Relaxed structures from a DFT study of SiHCl3 adsorbed on TiN(111), with a full layer of O in the places of the next N

They can include metastable forms and reference structures, such as a clean host or a free molecule. Learned potentials proposed many of the starting structures, and made any amorphous part.

A slab (Cl3HN36O24SiTi48), relaxed in r2SCAN+rVV10 with the first 48 atoms held:
113
Lattice="10.3475 0 0 -5.1737 8.9612 0 0 0 30" pbc="T T F"
O 1.725 0 5
O 6.898 0 5
O -0.862 1.494 5
O 4.311 1.494 5
O 1.725 2.987 5
O 6.898 2.987 5
O -0.862 4.481 5
O 4.311 4.481 5
O -3.449 5.974 5
O 1.725 5.974 5
O -0.862 7.468 5
O 4.311 7.468 5
Ti 3.449 0 5.95
Ti 8.623 0 5.95
Ti 0.862 1.494 5.95
Ti 6.036 1.494 5.95
Ti -1.725 2.987 5.95
Ti 3.449 2.987 5.95
Ti 0.862 4.481 5.95
Ti 6.036 4.481 5.95
Ti -1.725 5.974 5.95
Ti 3.449 5.974 5.95
Ti -4.311 7.468 5.95
Ti 0.862 7.468 5.95
N 0 0 7.17
N 5.174 0 7.17
N 2.587 1.494 7.17
N 7.761 1.494 7.17
N 0 2.987 7.17
N 5.174 2.987 7.17
N -2.587 4.481 7.17
N 2.587 4.481 7.17
N 0 5.974 7.17
N 5.174 5.974 7.17
N -2.587 7.468 7.17
N 2.587 7.468 7.17
Ti 1.725 0 8.389
Ti 6.898 0 8.389
Ti -0.862 1.494 8.389
Ti 4.311 1.494 8.389
Ti 1.725 2.987 8.389
Ti 6.898 2.987 8.389
Ti -0.862 4.481 8.389
Ti 4.311 4.481 8.389
Ti -3.449 5.974 8.389
Ti 1.725 5.974 8.389
Ti -0.862 7.468 8.389
Ti 4.311 7.468 8.389
N 3.45 0.002 9.609
N 8.624 0.002 9.609
N 0.863 1.495 9.609
N 6.037 1.495 9.609
N -1.724 2.989 9.61
N 3.45 2.989 9.61
N 0.863 4.482 9.609
N 6.037 4.482 9.609
N -1.724 5.976 9.609
N 3.45 5.976 9.609
N -4.311 7.469 9.609
N 0.863 7.469 9.61
Ti 0.001 0.004 10.819
Ti 5.175 0.004 10.819
Ti 2.588 1.496 10.82
Ti 7.761 1.496 10.819
Ti 0.003 2.989 10.819
Ti 5.176 2.989 10.819
Ti -2.585 4.484 10.82
Ti 2.588 4.484 10.819
Ti 0 5.976 10.819
Ti 5.174 5.976 10.819
Ti -2.584 7.47 10.819
Ti 2.589 7.47 10.82
N 1.727 0.004 12.057
N 6.899 0.003 12.059
N -0.86 1.496 12.059
N 4.313 1.496 12.059
N 1.726 2.99 12.059
N 6.899 2.989 12.059
N -0.861 4.484 12.059
N 4.313 4.484 12.059
N -3.446 5.975 12.058
N 1.726 5.976 12.058
N -0.861 7.47 12.059
N 4.311 7.47 12.058
Ti 3.456 0.012 13.303
Ti 8.63 0.011 13.303
Ti 0.869 1.505 13.307
Ti 6.043 1.506 13.304
Ti -1.717 2.997 13.299
Ti 3.457 3.001 13.299
Ti 0.87 4.493 13.301
Ti 6.044 4.493 13.303
Ti -1.718 5.987 13.307
Ti 3.457 5.987 13.307
Ti -4.305 7.479 13.291
Ti 0.867 7.48 13.299
O 0.002 0.001 14.225
O 5.174 0.002 14.229
O 2.589 1.498 14.227
O 7.761 1.494 14.229
O 0.002 2.988 14.229
O 5.175 2.989 14.229
O -2.584 4.48 14.227
O 2.588 4.484 14.229
O -0.001 5.975 14.229
O 5.175 5.976 14.224
O -2.587 7.469 14.224
O 2.584 7.468 14.227
Cl 1.79 0.195 17.176
Cl -3.303 5.838 17.174
Cl 4.13 7.427 17.172
Si -4.302 7.474 17.846
H -4.304 7.472 19.312

A slab (Cl3HN36O24SiTi48), relaxed in r2SCAN+rVV10 with the first 48 atoms held:
113
Lattice="10.3475 0 0 -5.1737 8.9612 0 0 0 30" pbc="T T F"
O 1.725 0 5
O 6.898 0 5
O -0.862 1.494 5
O 4.311 1.494 5
O 1.725 2.987 5
O 6.898 2.987 5
O -0.862 4.481 5
O 4.311 4.481 5
O -3.449 5.974 5
O 1.725 5.974 5
O -0.862 7.468 5
O 4.311 7.468 5
Ti 3.449 0 5.95
Ti 8.623 0 5.95
Ti 0.862 1.494 5.95
Ti 6.036 1.494 5.95
Ti -1.725 2.987 5.95
Ti 3.449 2.987 5.95
Ti 0.862 4.481 5.95
Ti 6.036 4.481 5.95
Ti -1.725 5.974 5.95
Ti 3.449 5.974 5.95
Ti -4.311 7.468 5.95
Ti 0.862 7.468 5.95
N 0 0 7.17
N 5.174 0 7.17
N 2.587 1.494 7.17
N 7.761 1.494 7.17
N 0 2.987 7.17
N 5.174 2.987 7.17
N -2.587 4.481 7.17
N 2.587 4.481 7.17
N 0 5.974 7.17
N 5.174 5.974 7.17
N -2.587 7.468 7.17
N 2.587 7.468 7.17
Ti 1.725 0 8.389
Ti 6.898 0 8.389
Ti -0.862 1.494 8.389
Ti 4.311 1.494 8.389
Ti 1.725 2.987 8.389
Ti 6.898 2.987 8.389
Ti -0.862 4.481 8.389
Ti 4.311 4.481 8.389
Ti -3.449 5.974 8.389
Ti 1.725 5.974 8.389
Ti -0.862 7.468 8.389
Ti 4.311 7.468 8.389
N 3.45 0.002 9.608
N 8.624 0.002 9.609
N 0.864 1.495 9.61
N 6.037 1.496 9.609
N -1.724 2.989 9.609
N 3.45 2.988 9.609
N 0.863 4.482 9.609
N 6.036 4.482 9.609
N -1.724 5.975 9.61
N 3.45 5.976 9.61
N -4.311 7.469 9.609
N 0.863 7.469 9.608
Ti 0.001 0.002 10.82
Ti 5.175 0.002 10.818
Ti 2.59 1.496 10.821
Ti 7.763 1.496 10.82
Ti 0.002 2.99 10.819
Ti 5.175 2.99 10.821
Ti -2.586 4.482 10.82
Ti 2.588 4.482 10.819
Ti 0.002 5.978 10.816
Ti 5.176 5.976 10.82
Ti -2.586 7.471 10.818
Ti 2.588 7.472 10.819
N 1.725 0.002 12.059
N 6.901 0 12.057
N -0.861 1.496 12.06
N 4.311 1.496 12.057
N 1.726 2.989 12.059
N 6.901 2.991 12.058
N -0.861 4.483 12.057
N 4.313 4.483 12.061
N -3.449 5.977 12.059
N 1.725 5.977 12.057
N -0.861 7.47 12.056
N 4.313 7.47 12.059
Ti 3.456 0.014 13.301
Ti 8.63 0.012 13.305
Ti 0.869 1.506 13.302
Ti 6.043 1.503 13.285
Ti -1.721 2.995 13.307
Ti 3.455 2.999 13.305
Ti 0.867 4.492 13.303
Ti 6.042 4.491 13.307
Ti -1.718 5.988 13.299
Ti 3.459 5.986 13.302
Ti -4.303 7.48 13.305
Ti 0.87 7.481 13.303
O 0 0.001 14.228
O 2.589 1.493 14.23
O 7.761 1.494 14.229
O 0 2.991 14.228
O 5.174 2.985 14.23
O -2.581 4.485 14.222
O 2.582 4.486 14.221
O 0.001 5.976 14.226
O 5.175 5.975 14.229
O -2.585 7.469 14.227
O 2.586 7.468 14.228
O 0 8.959 14.226
H 5.129 1.193 16.564
Cl 6.824 3.435 17.195
Cl 3.504 3.484 17.195
Si 5.147 2.326 17.494
Cl 5.136 1.624 19.399

A slab (Cl3HN36O24SiTi48), relaxed in rev-vdW-DF2 with the first 48 atoms held:
113
Lattice="10.362 0 0 -5.181 8.9737 0 0 0 30.042" pbc="T T F"
O 1.727 0 5.007
O 6.908 0 5.007
O -0.863 1.496 5.007
O 4.317 1.496 5.007
O 1.727 2.991 5.007
O 6.908 2.991 5.007
O -0.863 4.487 5.007
O 4.317 4.487 5.007
O -3.454 5.982 5.007
O 1.727 5.982 5.007
O -0.863 7.479 5.007
O 4.317 7.479 5.007
Ti 3.454 0 5.958
Ti 8.635 0 5.958
Ti 0.863 1.496 5.958
Ti 6.045 1.496 5.958
Ti -1.727 2.991 5.958
Ti 3.454 2.991 5.958
Ti 0.863 4.487 5.958
Ti 6.045 4.487 5.958
Ti -1.727 5.982 5.958
Ti 3.454 5.982 5.958
Ti -4.317 7.479 5.958
Ti 0.863 7.479 5.958
N 0 0 7.18
N 5.181 0 7.18
N 2.591 1.496 7.18
N 7.772 1.496 7.18
N 0 2.991 7.18
N 5.181 2.991 7.18
N -2.591 4.487 7.18
N 2.591 4.487 7.18
N 0 5.982 7.18
N 5.181 5.982 7.18
N -2.591 7.479 7.18
N 2.591 7.479 7.18
Ti 1.727 0 8.401
Ti 6.908 0 8.401
Ti -0.863 1.496 8.401
Ti 4.317 1.496 8.401
Ti 1.727 2.991 8.401
Ti 6.908 2.991 8.401
Ti -0.863 4.487 8.401
Ti 4.317 4.487 8.401
Ti -3.454 5.982 8.401
Ti 1.727 5.982 8.401
Ti -0.863 7.479 8.401
Ti 4.317 7.479 8.401
N 3.455 0.002 9.622
N 8.636 0.002 9.622
N 0.864 1.497 9.622
N 6.045 1.497 9.622
N -1.726 2.993 9.622
N 3.455 2.993 9.622
N 0.864 4.488 9.622
N 6.045 4.489 9.622
N -1.726 5.984 9.622
N 3.455 5.984 9.622
N -4.317 7.48 9.622
N 0.864 7.48 9.622
Ti 0.001 0.004 10.834
Ti 5.183 0.004 10.835
Ti 2.591 1.498 10.835
Ti 7.772 1.498 10.835
Ti 0.002 2.994 10.835
Ti 5.183 2.994 10.834
Ti -2.589 4.49 10.835
Ti 2.592 4.49 10.835
Ti 0.001 5.985 10.834
Ti 5.182 5.985 10.835
Ti -2.588 7.481 10.835
Ti 2.593 7.481 10.835
N 1.728 0.003 12.073
N 6.909 0.002 12.073
N -0.863 1.498 12.073
N 4.319 1.497 12.073
N 1.728 2.993 12.073
N 6.909 2.993 12.073
N -0.862 4.489 12.073
N 4.319 4.489 12.073
N -3.453 5.984 12.072
N 1.729 5.984 12.073
N -0.862 7.48 12.073
N 4.318 7.48 12.073
Ti 3.46 0.01 13.322
Ti 8.641 0.01 13.318
Ti 0.869 1.506 13.32
Ti 6.051 1.506 13.32
Ti -1.721 3.002 13.318
Ti 3.46 3.002 13.315
Ti 0.87 4.497 13.318
Ti 6.05 4.497 13.318
Ti -1.72 5.993 13.32
Ti 3.46 5.994 13.323
Ti -4.312 7.489 13.314
Ti 0.869 7.489 13.315
O -0.001 0.003 14.253
O 5.181 0.001 14.256
O 2.591 1.496 14.256
O 7.771 1.496 14.256
O 0 2.992 14.256
O 5.18 2.989 14.253
O -2.59 4.488 14.252
O 2.591 4.488 14.256
O 0.003 5.983 14.253
O 5.181 5.983 14.252
O -2.59 7.478 14.252
O 2.591 7.479 14.256
Cl 5.939 4.314 17.274
Cl -1.524 5.978 17.276
Cl -4.415 7.656 17.273
Si -3.454 5.983 17.952
H 6.906 5.983 19.428

A slab (Cl3HN36O24SiTi48), relaxed in vdW-DF2 with the first 48 atoms held:
113
Lattice="10.6041 0 0 -5.3021 9.1834 0 0 0 30.744" pbc="T T F"
O 1.768 0 5.124
O 7.069 0 5.124
O -0.883 1.531 5.124
O 4.418 1.531 5.124
O 1.768 3.061 5.124
O 7.069 3.061 5.124
O -0.883 4.592 5.124
O 4.418 4.592 5.124
O -3.535 6.122 5.124
O 1.768 6.122 5.124
O -0.883 7.653 5.124
O 4.418 7.653 5.124
Ti 3.534 0 6.098
Ti 8.837 0 6.098
Ti 0.883 1.531 6.098
Ti 6.186 1.531 6.098
Ti -1.768 3.061 6.098
Ti 3.534 3.061 6.098
Ti 0.883 4.592 6.098
Ti 6.186 4.592 6.098
Ti -1.768 6.122 6.098
Ti 3.534 6.122 6.098
Ti -4.418 7.653 6.098
Ti 0.883 7.653 6.098
N 0 0 7.348
N 5.302 0 7.348
N 2.651 1.531 7.348
N 7.953 1.531 7.348
N 0 3.061 7.348
N 5.302 3.061 7.348
N -2.651 4.592 7.348
N 2.651 4.592 7.348
N 0 6.122 7.348
N 5.302 6.122 7.348
N -2.651 7.653 7.348
N 2.651 7.653 7.348
Ti 1.768 0 8.597
Ti 7.069 0 8.597
Ti -0.883 1.531 8.597
Ti 4.418 1.531 8.597
Ti 1.768 3.061 8.597
Ti 7.069 3.061 8.597
Ti -0.883 4.592 8.597
Ti 4.418 4.592 8.597
Ti -3.535 6.122 8.597
Ti 1.768 6.122 8.597
Ti -0.883 7.653 8.597
Ti 4.418 7.653 8.597
N 3.535 0.001 9.847
N 8.837 0.001 9.847
N 0.884 1.532 9.846
N 6.186 1.532 9.846
N -1.767 3.062 9.847
N 3.535 3.062 9.847
N 0.884 4.593 9.847
N 6.186 4.593 9.847
N -1.767 6.123 9.847
N 3.535 6.123 9.846
N -4.418 7.654 9.847
N 0.884 7.654 9.847
Ti 0 0.003 11.085
Ti 5.303 0.002 11.086
Ti 2.65 1.531 11.086
Ti 7.953 1.531 11.086
Ti 0.001 3.063 11.086
Ti 5.303 3.062 11.084
Ti -2.65 4.594 11.086
Ti 2.652 4.593 11.086
Ti 0.001 6.123 11.084
Ti 5.302 6.123 11.085
Ti -2.649 7.654 11.086
Ti 2.653 7.654 11.086
N -3.533 6.124 12.349
N 1.769 0.003 12.35
N 7.071 0.003 12.351
N -0.883 1.534 12.351
N 4.419 1.532 12.35
N 1.768 3.063 12.351
N 7.07 3.063 12.35
N -0.882 4.594 12.35
N 4.419 4.594 12.35
N 1.77 6.124 12.35
N -0.882 7.655 12.35
N 4.419 7.655 12.351
Ti 3.543 0.015 13.642
Ti 8.846 0.015 13.638
Ti 0.892 1.546 13.64
Ti 6.195 1.546 13.641
Ti -1.759 3.076 13.637
Ti 3.543 3.077 13.633
Ti 0.892 4.606 13.638
Ti 6.194 4.606 13.636
Ti -1.757 6.137 13.638
Ti 3.544 6.138 13.644
Ti -4.411 7.669 13.631
Ti 0.892 7.668 13.634
O 0 0.006 14.561
O 5.303 0.003 14.563
O 2.652 1.532 14.563
O 7.954 1.533 14.563
O 0.001 3.064 14.563
O 5.302 3.061 14.56
O -2.65 4.595 14.558
O 2.653 4.595 14.563
O 0.004 6.124 14.56
O 5.303 6.124 14.558
O -2.649 7.655 14.558
O 2.653 7.655 14.563
Cl 6.099 4.431 17.628
Cl -1.582 6.128 17.629
Cl 6.091 7.811 17.627
Si -3.534 6.123 18.307
H -3.535 6.123 19.77
